Relaxed structures from a DFT study of the intrinsic stacking fault on (111) in Au (Fm-3m)

They can include metastable forms and reference structures, such as a clean host or a free molecule. Learned potentials proposed many of the starting structures, and made any amorphous part.

The alloy (Au72), relaxed in r2SCAN:
72
Lattice="8.7494 -5.0515 0 0 10.1029 0 -1.4582 0.8419 14.3415" pbc="T T T"
Au 5.837 -3.37 1.197
Au 1.462 -0.844 1.197
Au 4.379 -0.844 1.197
Au 7.295 -0.844 1.197
Au 0.004 1.682 1.197
Au 2.92 1.682 1.197
Au 5.837 1.682 1.197
Au 1.462 4.207 1.197
Au 4.379 4.207 1.197
Au 7.295 4.207 1.197
Au 0.004 6.733 1.197
Au 2.92 6.733 1.197
Au 4.377 -2.527 3.591
Au 7.293 -2.527 3.591
Au 0.002 -0.001 3.591
Au 2.919 -0.001 3.591
Au 5.835 -0.001 3.591
Au 1.46 2.525 3.591
Au 4.377 2.525 3.591
Au 7.293 2.525 3.591
Au 0.002 5.05 3.591
Au 2.919 5.05 3.591
Au 5.835 5.05 3.591
Au 1.46 7.576 3.591
Au 7.292 -4.21 5.973
Au 2.917 -1.684 5.973
Au 5.834 -1.684 5.973
Au 1.459 0.842 5.973
Au 4.375 0.842 5.973
Au 7.292 0.842 5.973
Au 0.001 3.367 5.973
Au 2.917 3.367 5.973
Au 5.834 3.367 5.973
Au 1.459 5.893 5.973
Au 4.375 5.893 5.973
Au 0.001 8.419 5.973
Au 5.832 -3.367 8.355
Au 1.458 -0.842 8.355
Au 4.374 -0.842 8.355
Au 7.29 -0.842 8.355
Au -0.001 1.684 8.355
Au 2.916 1.684 8.355
Au 5.832 1.684 8.355
Au 1.458 4.21 8.355
Au 4.374 4.21 8.355
Au 7.29 4.21 8.355
Au -0.001 6.736 8.355
Au 2.916 6.736 8.355
Au 4.373 -2.525 10.737
Au 7.289 -2.525 10.737
Au -0.002 0.001 10.737
Au 2.914 0.001 10.737
Au 5.831 0.001 10.737
Au 1.456 2.527 10.737
Au 4.373 2.527 10.737
Au 7.289 2.527 10.737
Au -0.002 5.053 10.737
Au 2.914 5.053 10.737
Au 5.831 5.053 10.737
Au 1.456 7.578 10.737
Au 7.287 -4.207 13.131
Au 2.913 -1.682 13.131
Au 5.829 -1.682 13.131
Au 1.454 0.844 13.131
Au 4.371 0.844 13.131
Au 7.287 0.844 13.131
Au -0.004 3.37 13.131
Au 2.913 3.37 13.131
Au 5.829 3.37 13.131
Au 1.454 5.896 13.131
Au 4.371 5.896 13.131
Au -0.004 8.421 13.131
